Relaxed structures from a DFT study of the reaction O-MoCl4* + MeOH → O-MoCl3(OMe)* + HCl (co-reactant's ligand exchange; following O-H* + MoCl5 → O-MoCl4* + HCl; the grafted Mo is bonded to one O of the surface) on α-cristobalite SiO2(101) with 4.9 single silanols per nm²

They can include metastable forms and reference structures, such as a clean host or a free molecule. Learned potentials proposed many of the starting structures, and made any amorphous part.

A slab (CCl4H19MoO65Si32, net moment 1 μB), relaxed in r2SCAN+rVV10 with the first 40 atoms held:
122
Lattice="12.8567 0 0 -2.0524 12.6918 0 0 0 27.5" pbc="T T F"
H 7.08 2.814 6
H 3.353 5.987 6
H -0.375 9.16 6
H 8.755 12.333 6
H 1.73 0.184 6.474
H 10.859 3.357 6.474
H 7.132 6.53 6.474
H 3.405 9.703 6.474
O 5.86 1.102 7.332
O 2.133 4.275 7.332
O 11.262 7.448 7.332
O 7.535 10.621 7.332
Si 6.589 2.542 7.355
Si 2.862 5.715 7.355
Si -0.866 8.888 7.355
Si 8.264 12.061 7.355
Si 2.254 0.294 7.843
O 9.266 0.518 7.774
Si 11.383 3.467 7.843
O 5.539 3.691 7.774
Si 7.656 6.64 7.843
O 1.812 6.864 7.774
Si 3.929 9.813 7.843
O 10.942 10.037 7.774
O 0 2.816 7.898
O 9.129 5.989 7.898
O 5.402 9.162 7.898
O 1.675 12.335 7.898
Si 5.232 0.017 8.345
O 2.383 1.84 8.29
Si 1.505 3.19 8.345
O 11.512 5.013 8.29
Si 10.634 6.363 8.345
O 7.785 8.186 8.29
Si 6.907 9.536 8.345
O 4.058 11.358 8.29
O 7.806 2.577 8.414
O 4.078 5.75 8.414
O 0.351 8.923 8.414
O 9.48 12.096 8.414
Si 1.65 8.064 8.85
Si 9.107 1.719 8.854
O 10.408 2.675 8.864
Si 5.379 4.891 8.853
O 6.679 5.849 8.863
O 2.951 9.023 8.867
Si 10.776 11.239 8.85
O -0.771 12.186 8.867
O 5.231 0.64 9.837
O 1.534 3.839 9.816
O 10.67 7.007 9.822
O 6.924 10.185 9.821
O 5.2 4.306 10.348
O 1.461 7.483 10.347
O 10.543 10.674 10.344
O 8.927 1.145 10.353
O 0.162 2.113 11.232
O 9.251 5.313 11.229
O 5.5 8.506 11.233
Si 4.625 0.423 11.315
Si 0.89 3.559 11.264
Si 10.019 6.738 11.27
Si 6.282 9.925 11.275
O 1.798 11.684 11.336
O -0.168 4.73 11.609
O 8.992 7.928 11.623
O 5.263 11.119 11.647
O 3.604 1.612 11.687
Si 9.442 1.341 11.879
Si 5.706 4.519 11.874
Si 1.954 7.642 11.878
Si 11.062 10.838 11.867
O -0.317 10.187 11.983
O 10.92 0.731 12.084
O 7.177 3.902 12.103
O 3.437 7.054 12.1
O 5.831 6.088 12.231
O 9.558 2.903 12.27
O 2.058 9.209 12.293
Si 1.201 10.567 12.327
O -1.629 12.388 12.293
O 5.82 0.449 12.399
Si 12.464 1.091 12.371
O 2.064 3.631 12.368
Si 8.721 4.279 12.367
O 11.189 6.756 12.388
Si 4.98 7.451 12.352
O 7.457 9.931 12.381
O 8.41 0.551 12.839
Si 3.373 2.782 12.796
O 4.665 3.755 12.844
Si -0.369 5.863 12.753
O 0.928 6.831 12.826
Si 8.764 9.06 12.762
O 10.044 10.046 12.837
Si 5.075 12.26 12.778
O -0.198 1.803 13.822
O 8.924 4.973 13.828
O 5.138 8.114 13.828
O 1.311 11.183 13.851
H 6.039 8.301 14.128
H 0.663 1.682 14.248
O 2.975 2.184 14.241
H 9.818 4.922 14.192
O -0.716 5.153 14.175
O 8.397 8.363 14.183
O 4.822 11.494 14.19
H -0.366 4.267 14.322
H 8.755 7.487 14.361
H 3.58 1.627 14.756
H 3.545 9.891 14.796
H 4.396 12.018 14.888
H 2.548 7.657 14.979
Cl -0.271 9.145 15.304
O 2.851 9.669 15.444
Mo 1.088 10.984 15.67
C 2.897 8.272 15.808
Cl 4.666 0.133 15.999
Cl -0.694 12.347 15.972
H 3.918 8.013 16.071
H 2.237 8.15 16.661
Cl 1.377 10.427 17.863

A slab (CCl4H19MoO65Si32, net moment 1 μB), relaxed in r2SCAN+rVV10 with the first 40 atoms held:
122
Lattice="12.8567 0 0 -2.0524 12.6918 0 0 0 27.5" pbc="T T F"
H 7.08 2.814 6
H 3.353 5.987 6
H -0.375 9.16 6
H 8.755 12.333 6
H 1.73 0.184 6.474
H 10.859 3.357 6.474
H 7.132 6.53 6.474
H 3.405 9.703 6.474
O 5.86 1.102 7.332
O 2.133 4.275 7.332
O 11.262 7.448 7.332
O 7.535 10.621 7.332
Si 6.589 2.542 7.355
Si 2.862 5.715 7.355
Si -0.866 8.888 7.355
Si 8.264 12.061 7.355
Si 2.254 0.294 7.843
O 9.266 0.518 7.774
Si 11.383 3.467 7.843
O 5.539 3.691 7.774
Si 7.656 6.64 7.843
O 1.812 6.864 7.774
Si 3.929 9.813 7.843
O 10.942 10.037 7.774
O 0 2.816 7.898
O 9.129 5.989 7.898
O 5.402 9.162 7.898
O 1.675 12.335 7.898
Si 5.232 0.017 8.345
O 2.383 1.84 8.29
Si 1.505 3.19 8.345
O 11.512 5.013 8.29
Si 10.634 6.363 8.345
O 7.785 8.186 8.29
Si 6.907 9.536 8.345
O 4.058 11.358 8.29
O 7.806 2.577 8.414
O 4.078 5.75 8.414
O 0.351 8.923 8.414
O 9.48 12.096 8.414
Si 9.104 1.719 8.849
Si 1.646 8.062 8.847
Si 10.775 11.239 8.845
O 10.409 2.67 8.865
Si 5.381 4.896 8.852
O 6.682 5.85 8.861
O 2.95 9.019 8.867
O -0.772 12.187 8.867
O 5.237 0.619 9.849
O 1.554 3.804 9.837
O 10.668 7.011 9.82
O 6.965 10.171 9.827
O 8.888 1.142 10.342
O 1.422 7.459 10.329
O 10.534 10.661 10.329
O 5.214 4.343 10.358
O 9.331 5.265 11.232
O 5.547 8.462 11.2
Si 4.651 0.396 11.335
O 0.162 2.115 11.277
Si 0.94 3.535 11.303
Si 10.052 6.714 11.278
Si 6.341 9.869 11.28
O 1.804 11.673 11.368
O 3.65 1.592 11.727
O -0.097 4.722 11.652
O 8.995 7.871 11.659
O 5.309 11.058 11.65
Si 9.457 1.304 11.848
Si 1.964 7.615 11.842
Si 11.077 10.81 11.841
Si 5.741 4.547 11.879
O -0.307 10.141 11.921
O 10.927 0.653 11.961
O 3.443 6.989 11.977
O 7.212 3.915 12.07
O 2.098 9.187 12.223
Si 12.449 1.04 12.343
O 9.578 2.854 12.277
O 5.85 6.106 12.299
Si 4.955 7.449 12.315
Si 1.203 10.516 12.306
O -1.607 12.358 12.278
O 5.86 0.385 12.411
O 2.103 3.556 12.422
Si 8.761 4.247 12.363
O 11.238 6.752 12.374
O 7.487 9.852 12.414
O 8.453 0.503 12.835
Si 3.457 2.765 12.842
O 4.708 3.781 12.841
Si -0.329 5.868 12.774
O 0.964 6.841 12.843
Si 8.821 9.01 12.805
O 10.069 10.038 12.823
Si 5.125 12.215 12.757
O 5.065 8.252 13.727
O -0.272 1.726 13.811
O 8.926 4.932 13.829
O 1.237 11.032 13.866
H 9.824 4.989 14.182
O -0.704 5.188 14.202
O 4.86 11.519 14.223
O 3.398 2.202 14.347
H 8.394 7.456 14.349
O 8.709 8.362 14.276
H 5.106 10.587 14.3
H -0.275 4.356 14.425
H 4.372 8.127 14.387
H -0.024 1.144 14.54
H 2.758 1.531 14.622
H 3.525 11.901 15.147
Cl 2.611 9.036 15.645
Cl -0.685 9.379 15.605
Mo 1.062 10.808 15.684
O 2.726 12.194 15.657
Cl -0.408 12.689 15.807
H 5.704 1.303 16.027
C 5.12 0.561 16.568
H 4.192 1.01 16.909
H 5.678 0.158 17.413
Cl 1.292 10.914 17.958

A slab (CCl4H19MoO65Si32, net moment 1 μB), relaxed in r2SCAN+rVV10 with the first 40 atoms held:
122
Lattice="12.8567 0 0 -2.0524 12.6918 0 0 0 27.5" pbc="T T F"
H 7.08 2.814 6
H 3.353 5.987 6
H -0.375 9.16 6
H 8.755 12.333 6
H 1.73 0.184 6.474
H 10.859 3.357 6.474
H 7.132 6.53 6.474
H 3.405 9.703 6.474
O 5.86 1.102 7.332
O 2.133 4.275 7.332
O 11.262 7.448 7.332
O 7.535 10.621 7.332
Si 6.589 2.542 7.355
Si 2.862 5.715 7.355
Si -0.866 8.888 7.355
Si 8.264 12.061 7.355
Si 2.254 0.294 7.843
O 9.266 0.518 7.774
Si 11.383 3.467 7.843
O 5.539 3.691 7.774
Si 7.656 6.64 7.843
O 1.812 6.864 7.774
Si 3.929 9.813 7.843
O 10.942 10.037 7.774
O 0 2.816 7.898
O 9.129 5.989 7.898
O 5.402 9.162 7.898
O 1.675 12.335 7.898
Si 5.232 0.017 8.345
O 2.383 1.84 8.29
Si 1.505 3.19 8.345
O 11.512 5.013 8.29
Si 10.634 6.363 8.345
O 7.785 8.186 8.29
Si 6.907 9.536 8.345
O 4.058 11.358 8.29
O 7.806 2.577 8.414
O 4.078 5.75 8.414
O 0.351 8.923 8.414
O 9.48 12.096 8.414
Si 5.375 4.891 8.85
Si 1.652 8.063 8.847
Si 10.772 11.239 8.846
Si 9.106 1.721 8.851
O 10.409 2.676 8.863
O 6.679 5.845 8.864
O 2.95 9.025 8.867
O -0.77 12.181 8.869
O 5.268 0.63 9.844
O 1.549 3.846 9.812
O 10.687 6.991 9.831
O 6.924 10.17 9.829
O 8.925 1.151 10.348
O 5.157 4.308 10.338
O 1.475 7.47 10.339
O 10.511 10.67 10.339
O 0.225 2.091 11.218
Si 4.681 0.394 11.327
Si 0.939 3.544 11.27
O 9.258 5.332 11.272
Si 10.079 6.724 11.298
O 5.582 8.484 11.315
Si 6.338 9.915 11.309
O 1.828 11.669 11.31
O -0.125 4.701 11.639
O 3.663 1.58 11.71
O 9.083 7.94 11.668
O 5.314 11.094 11.703
Si 5.734 4.477 11.841
Si 11.101 10.836 11.83
Si 9.473 1.344 11.861
O 7.2 3.817 11.946
Si 2.007 7.633 11.857
O -0.288 10.159 11.878
O 10.953 0.717 12.008
O 3.489 7.035 12.049
O 5.894 6.038 12.234
O 2.107 9.208 12.249
Si 12.486 1.079 12.341
O 9.596 2.903 12.27
Si 8.707 4.246 12.347
Si 1.219 10.54 12.268
O -1.592 12.377 12.272
O 5.843 0.362 12.445
O 2.128 3.606 12.354
O 11.255 6.705 12.408
Si 5.031 7.393 12.382
O 7.56 9.952 12.371
O 8.46 0.562 12.834
Si 3.427 2.76 12.804
Si -0.279 5.839 12.782
O 0.981 6.856 12.825
Si 8.845 9.077 12.79
Si 5.148 12.249 12.839
O 4.727 3.721 12.852
O 10.166 10.029 12.888
O -0.256 1.787 13.796
O 1.223 11.155 13.804
O 8.851 4.821 13.855
O 5.285 7.936 13.891
H 8.616 5.734 14.043
H 0.604 1.77 14.238
O 8.615 8.383 14.242
O 3.022 2.175 14.254
H 12.045 4.328 14.338
O -0.396 5.192 14.257
H 4.588 8.432 14.34
O 5.084 11.643 14.328
H 7.71 8.416 14.574
H 4.33 11.132 14.644
H -1.266 9.792 14.674
H 3.625 1.645 14.788
H 11.509 7.577 14.903
O -0.415 9.417 14.953
H 0.32 7.597 15.538
C -0.638 8.107 15.533
Cl 2.838 9.403 15.521
Mo 1.011 10.976 15.617
Cl -0.868 12.311 15.707
Cl 2.404 12.659 16.266
H -1.026 8.211 16.546
Cl 0.593 10.135 17.693

A slab (CCl4H19MoO65Si32, net moment 1 μB), relaxed in r2SCAN+rVV10 with the first 40 atoms held:
122
Lattice="12.8567 0 0 -2.0524 12.6918 0 0 0 27.5" pbc="T T F"
H 7.08 2.814 6
H 3.353 5.987 6
H -0.375 9.16 6
H 8.755 12.333 6
H 1.73 0.184 6.474
H 10.859 3.357 6.474
H 7.132 6.53 6.474
H 3.405 9.703 6.474
O 5.86 1.102 7.332
O 2.133 4.275 7.332
O 11.262 7.448 7.332
O 7.535 10.621 7.332
Si 6.589 2.542 7.355
Si 2.862 5.715 7.355
Si -0.866 8.888 7.355
Si 8.264 12.061 7.355
Si 2.254 0.294 7.843
O 9.266 0.518 7.774
Si 11.383 3.467 7.843
O 5.539 3.691 7.774
Si 7.656 6.64 7.843
O 1.812 6.864 7.774
Si 3.929 9.813 7.843
O 10.942 10.037 7.774
O 0 2.816 7.898
O 9.129 5.989 7.898
O 5.402 9.162 7.898
O 1.675 12.335 7.898
Si 5.232 0.017 8.345
O 2.383 1.84 8.29
Si 1.505 3.19 8.345
O 11.512 5.013 8.29
Si 10.634 6.363 8.345
O 7.785 8.186 8.29
Si 6.907 9.536 8.345
O 4.058 11.358 8.29
O 7.806 2.577 8.414
O 4.078 5.75 8.414
O 0.351 8.923 8.414
O 9.48 12.096 8.414
Si 10.776 11.239 8.849
Si 9.107 1.719 8.853
O 10.408 2.675 8.864
Si 5.378 4.89 8.852
O 6.678 5.849 8.863
Si 1.652 8.064 8.853
O 2.95 9.025 8.865
O -0.771 12.186 8.866
O 5.233 0.646 9.835
O 1.53 3.842 9.815
O 10.667 7.006 9.823
O 6.916 10.195 9.818
O 8.928 1.138 10.349
O 5.202 4.289 10.341
O 10.539 10.673 10.342
O 1.481 7.481 10.352
O 0.156 2.128 11.241
O 9.249 5.322 11.241
O 5.506 8.509 11.227
Si 4.623 0.433 11.311
Si 0.889 3.573 11.266
Si 10.02 6.745 11.275
Si 6.281 9.93 11.274
O 1.79 11.7 11.327
O -0.163 4.749 11.613
O 8.997 7.94 11.628
O 3.606 1.626 11.684
O 5.255 11.112 11.666
Si 9.447 1.338 11.873
Si 5.713 4.509 11.863
Si 1.969 7.657 11.886
Si 11.066 10.844 11.861
O -0.317 10.188 11.974
O 10.923 0.724 12.08
O 7.183 3.889 12.097
O 3.452 7.074 12.129
O 5.845 6.081 12.194
O 9.569 2.902 12.253
Si 5.005 7.447 12.348
O 2.065 9.23 12.273
Si 1.2 10.578 12.316
O -1.62 12.395 12.279
O 5.818 0.453 12.397
Si 12.466 1.094 12.372
O 2.067 3.646 12.365
Si 8.724 4.272 12.367
O 11.191 6.769 12.392
O 7.464 9.947 12.372
O 8.411 0.555 12.836
Si 3.373 2.794 12.794
O 4.67 3.762 12.844
Si -0.362 5.883 12.755
O 0.934 6.852 12.828
Si 8.767 9.078 12.759
O 10.051 10.057 12.84
Si 5.073 12.268 12.781
O -0.202 1.789 13.83
O 8.923 4.942 13.838
O 5.232 8.085 13.825
O 1.289 11.206 13.839
H 6.148 8.215 14.109
O 2.97 2.198 14.238
H 9.819 4.899 14.197
O -0.712 5.18 14.18
O 8.378 8.393 14.182
O 4.816 11.538 14.218
H 0.658 1.666 14.256
H -0.32 4.319 14.359
H 8.817 7.574 14.43
H 3.576 1.643 14.755
H 3.63 10.087 14.9
H 4.397 12.106 14.887
Cl -0.23 9.14 15.348
O 2.845 9.71 15.345
H 3.841 7.919 15.536
Mo 1.096 11.008 15.659
Cl 4.663 0.18 15.977
Cl -0.7 12.352 15.979
C 3.179 8.543 16.128
H 2.245 8.028 16.334
H 3.653 8.846 17.061
Cl 1.428 10.49 17.859

A slab (Cl4H15MoO64Si32, net moment 1 μB), relaxed in r2SCAN+rVV10 with the first 40 atoms held:
116
Lattice="12.8567 0 0 -2.0524 12.6918 0 0 0 27.5" pbc="T T F"
H 7.08 2.814 6
H 3.353 5.987 6
H -0.375 9.16 6
H 8.755 12.333 6
H 1.73 0.184 6.474
H 10.859 3.357 6.474
H 7.132 6.53 6.474
H 3.405 9.703 6.474
O 5.86 1.102 7.332
O 2.133 4.275 7.332
O 11.262 7.448 7.332
O 7.535 10.621 7.332
Si 6.589 2.542 7.355
Si 2.862 5.715 7.355
Si -0.866 8.888 7.355
Si 8.264 12.061 7.355
Si 2.254 0.294 7.843
O 9.266 0.518 7.774
Si 11.383 3.467 7.843
O 5.539 3.691 7.774
Si 7.656 6.64 7.843
O 1.812 6.864 7.774
Si 3.929 9.813 7.843
O 10.942 10.037 7.774
O 0 2.816 7.898
O 9.129 5.989 7.898
O 5.402 9.162 7.898
O 1.675 12.335 7.898
Si 5.232 0.017 8.345
O 2.383 1.84 8.29
Si 1.505 3.19 8.345
O 11.512 5.013 8.29
Si 10.634 6.363 8.345
O 7.785 8.186 8.29
Si 6.907 9.536 8.345
O 4.058 11.358 8.29
O 7.806 2.577 8.414
O 4.078 5.75 8.414
O 0.351 8.923 8.414
O 9.48 12.096 8.414
Si 1.647 8.063 8.848
Si 10.776 11.24 8.843
Si 9.108 1.718 8.855
O 10.408 2.675 8.863
Si 5.377 4.893 8.857
O 6.68 5.847 8.864
O 2.949 9.022 8.868
O -0.769 12.186 8.867
O 5.254 0.64 9.839
O 1.536 3.837 9.819
O 10.649 7.006 9.825
O 6.954 10.156 9.83
O 1.424 7.488 10.341
O 10.542 10.669 10.332
O 8.942 1.136 10.353
O 5.182 4.333 10.36
O 0.15 2.116 11.228
Si 4.651 0.397 11.312
Si 0.893 3.554 11.265
O 9.264 5.318 11.27
Si 10.022 6.747 11.289
O 5.502 8.497 11.267
Si 6.319 9.896 11.286
O 1.821 11.655 11.285
O -0.151 4.729 11.627
O 5.306 11.111 11.614
O 3.617 1.57 11.697
O 8.998 7.937 11.657
Si 11.071 10.845 11.844
Si 9.45 1.338 11.881
Si 5.7 4.516 11.887
Si 1.958 7.614 11.86
O 3.439 7.012 11.998
O -0.309 10.174 11.951
O 10.928 0.722 12.103
O 7.172 3.887 12.062
O 9.558 2.899 12.263
O 5.81 6.071 12.311
O 2.074 9.187 12.286
Si 1.214 10.534 12.251
O -1.594 12.394 12.259
O 5.82 0.38 12.424
Si 12.475 1.085 12.368
O 2.069 3.588 12.37
Si 8.707 4.268 12.379
O 11.217 6.772 12.377
Si 4.957 7.439 12.372
O 7.471 9.895 12.413
O 8.412 0.549 12.837
Si 3.382 2.749 12.794
O 4.674 3.714 12.849
Si -0.36 5.868 12.764
O 0.945 6.827 12.835
Si 8.808 9.068 12.811
O 10.067 10.084 12.835
Si 5.108 12.221 12.771
O -0.165 1.765 13.831
O 1.315 11.205 13.786
O 8.818 4.913 13.861
O 5.121 8.047 13.863
H 4.984 8.988 14.027
O 4.913 11.382 14.147
H 0.731 1.729 14.194
O 2.979 2.135 14.239
H 9.701 5.057 14.224
O -0.717 5.179 14.19
O 8.713 8.437 14.29
H -0.373 4.296 14.361
H 8.044 7.769 14.46
H 3.624 1.659 14.783
H 4.484 11.816 14.897
Cl -0.425 9.336 15.341
Mo 1.094 11.03 15.553
Cl 4.715 0.085 16.016
Cl -0.459 12.3 16.565
Cl 2.447 9.666 16.716

A slab (CCl3H18MoO65Si32, net moment 1 μB), relaxed in r2SCAN+rVV10 with the first 40 atoms held:
120
Lattice="12.8567 0 0 -2.0524 12.6918 0 0 0 27.5" pbc="T T F"
H 7.08 2.814 6
H 3.353 5.987 6
H -0.375 9.16 6
H 8.755 12.333 6
H 1.73 0.184 6.474
H 10.859 3.357 6.474
H 7.132 6.53 6.474
H 3.405 9.703 6.474
O 5.86 1.102 7.332
O 2.133 4.275 7.332
O 11.262 7.448 7.332
O 7.535 10.621 7.332
Si 6.589 2.542 7.355
Si 2.862 5.715 7.355
Si -0.866 8.888 7.355
Si 8.264 12.061 7.355
Si 2.254 0.294 7.843
O 9.266 0.518 7.774
Si 11.383 3.467 7.843
O 5.539 3.691 7.774
Si 7.656 6.64 7.843
O 1.812 6.864 7.774
Si 3.929 9.813 7.843
O 10.942 10.037 7.774
O 0 2.816 7.898
O 9.129 5.989 7.898
O 5.402 9.162 7.898
O 1.675 12.335 7.898
Si 5.232 0.017 8.345
O 2.383 1.84 8.29
Si 1.505 3.19 8.345
O 11.512 5.013 8.29
Si 10.634 6.363 8.345
O 7.785 8.186 8.29
Si 6.907 9.536 8.345
O 4.058 11.358 8.29
O 7.806 2.577 8.414
O 4.078 5.75 8.414
O 0.351 8.923 8.414
O 9.48 12.096 8.414
Si 1.648 8.063 8.848
Si 10.777 11.241 8.841
Si 9.108 1.718 8.855
O 10.408 2.677 8.862
Si 5.377 4.892 8.857
O 6.68 5.847 8.863
O 2.95 9.022 8.867
O -0.771 12.188 8.866
O 5.249 0.643 9.837
O 1.534 3.841 9.817
O 10.646 7.006 9.825
O 6.948 10.156 9.831
O 1.433 7.483 10.341
O 10.553 10.661 10.329
O 8.946 1.133 10.351
O 5.181 4.331 10.36
O 0.135 2.136 11.23
Si 4.637 0.406 11.308
Si 0.89 3.567 11.266
O 9.244 5.336 11.275
Si 10.01 6.759 11.286
O 5.484 8.511 11.271
Si 6.301 9.91 11.285
O 1.796 11.671 11.282
O -0.149 4.75 11.623
O 5.299 11.131 11.611
O 3.61 1.589 11.684
O 8.996 7.96 11.651
Si 11.078 10.857 11.84
Si 9.447 1.347 11.88
Si 5.692 4.519 11.889
Si 1.958 7.634 11.863
O 3.432 7.022 12.031
O -0.312 10.179 11.99
O 10.924 0.732 12.116
O 7.163 3.889 12.072
O 9.558 2.912 12.244
O -1.596 12.409 12.237
O 5.808 6.078 12.298
O 2.078 9.206 12.267
Si 1.217 10.557 12.278
O 5.809 0.395 12.416
Si 12.472 1.097 12.368
O 2.062 3.601 12.374
Si 8.698 4.274 12.38
O 11.203 6.783 12.38
Si 4.957 7.445 12.379
O 7.455 9.908 12.413
O 8.402 0.569 12.835
Si 3.373 2.753 12.796
Si -0.364 5.886 12.757
O 0.927 6.862 12.836
Si 8.798 9.093 12.799
O 10.061 10.105 12.832
Si 5.097 12.241 12.771
O 4.662 3.726 12.853
O -0.152 1.76 13.835
O 1.354 11.217 13.795
O 8.823 4.906 13.866
O 5.164 8.045 13.869
H 4.964 8.97 14.057
O 4.911 11.408 14.148
H 0.755 1.74 14.177
O 2.962 2.129 14.232
H 9.71 5.041 14.22
O -0.722 5.209 14.19
O 8.719 8.467 14.286
H -1.185 8.577 14.326
H -0.345 4.346 14.39
H 7.978 7.89 14.492
H 3.584 1.604 14.763
H 4.47 11.838 14.895
C -0.998 8.891 15.356
O 0.363 9.271 15.456
H 11.189 9.717 15.603
Mo 1.335 10.857 15.572
Cl 4.72 0.133 16.025
H -1.166 8.044 16.022
Cl 3.023 9.654 16.473
Cl -0.328 11.798 16.769

A slab (CCl3H18MoO65Si32, net moment 1 μB), relaxed in r2SCAN+rVV10 with the first 40 atoms held:
120
Lattice="12.8567 0 0 -2.0524 12.6918 0 0 0 27.5" pbc="T T F"
H 7.08 2.814 6
H 3.353 5.987 6
H -0.375 9.16 6
H 8.755 12.333 6
H 1.73 0.184 6.474
H 10.859 3.357 6.474
H 7.132 6.53 6.474
H 3.405 9.703 6.474
O 5.86 1.102 7.332
O 2.133 4.275 7.332
O 11.262 7.448 7.332
O 7.535 10.621 7.332
Si 6.589 2.542 7.355
Si 2.862 5.715 7.355
Si -0.866 8.888 7.355
Si 8.264 12.061 7.355
Si 2.254 0.294 7.843
O 9.266 0.518 7.774
Si 11.383 3.467 7.843
O 5.539 3.691 7.774
Si 7.656 6.64 7.843
O 1.812 6.864 7.774
Si 3.929 9.813 7.843
O 10.942 10.037 7.774
O 0 2.816 7.898
O 9.129 5.989 7.898
O 5.402 9.162 7.898
O 1.675 12.335 7.898
Si 5.232 0.017 8.345
O 2.383 1.84 8.29
Si 1.505 3.19 8.345
O 11.512 5.013 8.29
Si 10.634 6.363 8.345
O 7.785 8.186 8.29
Si 6.907 9.536 8.345
O 4.058 11.358 8.29
O 7.806 2.577 8.414
O 4.078 5.75 8.414
O 0.351 8.923 8.414
O 9.48 12.096 8.414
Si 1.649 8.065 8.847
Si 10.776 11.24 8.846
Si 9.106 1.718 8.855
O 10.408 2.674 8.863
Si 5.378 4.893 8.855
O 6.681 5.847 8.863
O 2.95 9.022 8.867
O -0.77 12.186 8.867
O 5.246 0.63 9.843
O 1.539 3.832 9.821
O 10.651 7.004 9.826
O 6.955 10.163 9.827
O 8.928 1.133 10.348
O 1.432 7.489 10.341
O 10.549 10.676 10.341
O 5.185 4.333 10.356
O 0.163 2.097 11.225
O 5.499 8.501 11.249
Si 4.647 0.395 11.32
Si 0.903 3.536 11.269
O 9.277 5.306 11.27
Si 10.024 6.739 11.288
Si 6.312 9.902 11.278
O 1.813 11.655 11.315
O -0.152 4.705 11.629
O 5.301 11.113 11.614
O 3.623 1.579 11.698
O 8.997 7.924 11.661
Si 9.446 1.324 11.874
Si 5.708 4.521 11.881
Si 1.965 7.622 11.86
Si 11.075 10.839 11.857
O 3.445 7.02 12.011
O -0.311 10.166 11.978
O 10.926 0.707 12.067
O 7.177 3.886 12.055
O 9.561 2.885 12.26
O 5.824 6.079 12.296
O 2.065 9.186 12.304
Si 1.21 10.543 12.3
O -1.602 12.385 12.292
O 5.825 0.39 12.422
Si 12.465 1.078 12.364
O 2.074 3.582 12.378
Si 8.713 4.255 12.377
O 11.224 6.764 12.375
Si 4.969 7.444 12.362
O 7.466 9.893 12.405
O 8.419 0.535 12.838
Si 3.396 2.754 12.802
O 4.679 3.732 12.845
Si -0.354 5.853 12.752
O 0.949 6.819 12.825
Si 8.798 9.063 12.803
O 10.071 10.059 12.839
Si 5.102 12.22 12.777
O -0.213 1.785 13.819
O 5.161 8.061 13.849
O 1.311 11.19 13.825
O 8.825 4.894 13.861
H 4.991 8.997 14.013
H 9.707 5.036 14.223
O -0.7 5.189 14.194
O 4.899 11.386 14.152
H 0.633 1.657 14.267
O 3.027 2.149 14.254
O 8.69 8.436 14.286
H -0.369 4.301 14.366
H 7.929 7.882 14.484
H -0.13 8.343 14.454
H 3.683 1.69 14.799
H 4.384 11.795 14.866
H 11.066 8.466 15.119
C -0.74 8.701 15.287
O -0.62 10.107 15.416
Mo 0.858 11.235 15.579
Cl 4.731 0.078 16.037
H -0.384 8.225 16.207
Cl 1.499 0.116 16.383
Cl 1.842 9.748 16.947

A slab (CCl3H18MoO65Si32, net moment 1 μB), relaxed in r2SCAN+rVV10 with the first 40 atoms held:
120
Lattice="12.8567 0 0 -2.0524 12.6918 0 0 0 27.5" pbc="T T F"
H 7.08 2.814 6
H 3.353 5.987 6
H -0.375 9.16 6
H 8.755 12.333 6
H 1.73 0.184 6.474
H 10.859 3.357 6.474
H 7.132 6.53 6.474
H 3.405 9.703 6.474
O 5.86 1.102 7.332
O 2.133 4.275 7.332
O 11.262 7.448 7.332
O 7.535 10.621 7.332
Si 6.589 2.542 7.355
Si 2.862 5.715 7.355
Si -0.866 8.888 7.355
Si 8.264 12.061 7.355
Si 2.254 0.294 7.843
O 9.266 0.518 7.774
Si 11.383 3.467 7.843
O 5.539 3.691 7.774
Si 7.656 6.64 7.843
O 1.812 6.864 7.774
Si 3.929 9.813 7.843
O 10.942 10.037 7.774
O 0 2.816 7.898
O 9.129 5.989 7.898
O 5.402 9.162 7.898
O 1.675 12.335 7.898
Si 5.232 0.017 8.345
O 2.383 1.84 8.29
Si 1.505 3.19 8.345
O 11.512 5.013 8.29
Si 10.634 6.363 8.345
O 7.785 8.186 8.29
Si 6.907 9.536 8.345
O 4.058 11.358 8.29
O 7.806 2.577 8.414
O 4.078 5.75 8.414
O 0.351 8.923 8.414
O 9.48 12.096 8.414
Si 10.774 11.239 8.848
Si 9.108 1.72 8.852
O 10.409 2.677 8.862
Si 5.378 4.891 8.853
O 6.678 5.849 8.863
Si 1.65 8.065 8.852
O 2.951 9.022 8.866
O -0.771 12.184 8.867
O 5.242 0.64 9.838
O 1.536 3.839 9.818
O 10.674 7.014 9.819
O 6.918 10.163 9.831
O 5.198 4.297 10.345
O 10.521 10.674 10.339
O 8.944 1.148 10.352
O 1.455 7.495 10.352
O 0.17 2.1 11.228
O 9.231 5.33 11.21
Si 4.635 0.405 11.312
Si 0.892 3.55 11.262
Si 10.015 6.745 11.262
O 5.501 8.525 11.318
Si 6.294 9.938 11.3
O 1.817 11.66 11.306
O -0.174 4.711 11.614
O 8.995 7.94 11.618
O 3.599 1.586 11.682
O 5.301 11.156 11.651
Si 9.453 1.366 11.876
Si 5.704 4.508 11.871
Si 1.948 7.639 11.887
O -0.319 10.181 11.934
Si 11.059 10.831 11.854
O 10.925 0.744 12.106
O 7.179 3.896 12.098
O 3.428 7.045 12.092
O 9.581 2.933 12.246
O 5.82 6.076 12.228
O 2.041 9.203 12.323
Si 1.191 10.564 12.302
O -1.627 12.378 12.288
O 5.812 0.435 12.415
Si 12.475 1.085 12.373
O 2.064 3.61 12.371
Si 8.719 4.292 12.351
O 11.183 6.744 12.382
Si 4.965 7.435 12.392
O 7.482 9.95 12.395
Si -0.377 5.852 12.749
O 8.405 0.611 12.838
Si 3.375 2.759 12.786
O 4.668 3.729 12.839
O 0.924 6.81 12.82
Si 8.776 9.06 12.769
O 10.065 10.038 12.845
Si 5.096 12.285 12.795
O -0.162 1.786 13.828
O 8.923 4.99 13.812
O 1.265 11.265 13.803
O 5.084 8.011 13.905
H 0.735 1.739 14.191
O 2.976 2.151 14.234
H 9.82 4.942 14.17
O -0.731 5.148 14.174
H 5.957 8.297 14.201
O 8.431 8.348 14.187
O 4.909 11.531 14.21
H -0.386 4.26 14.321
H 8.732 7.442 14.315
H 3.596 1.605 14.739
H 4.42 11.999 14.902
Cl -0.08 9.02 15.149
Mo 1.239 10.883 15.596
H 3.614 8.54 15.71
Cl 4.684 0.099 16.032
H 2.096 7.828 16.343
C 2.894 8.552 16.528
O 2.288 9.84 16.624
Cl -0.461 11.888 16.679
H 3.384 8.358 17.481
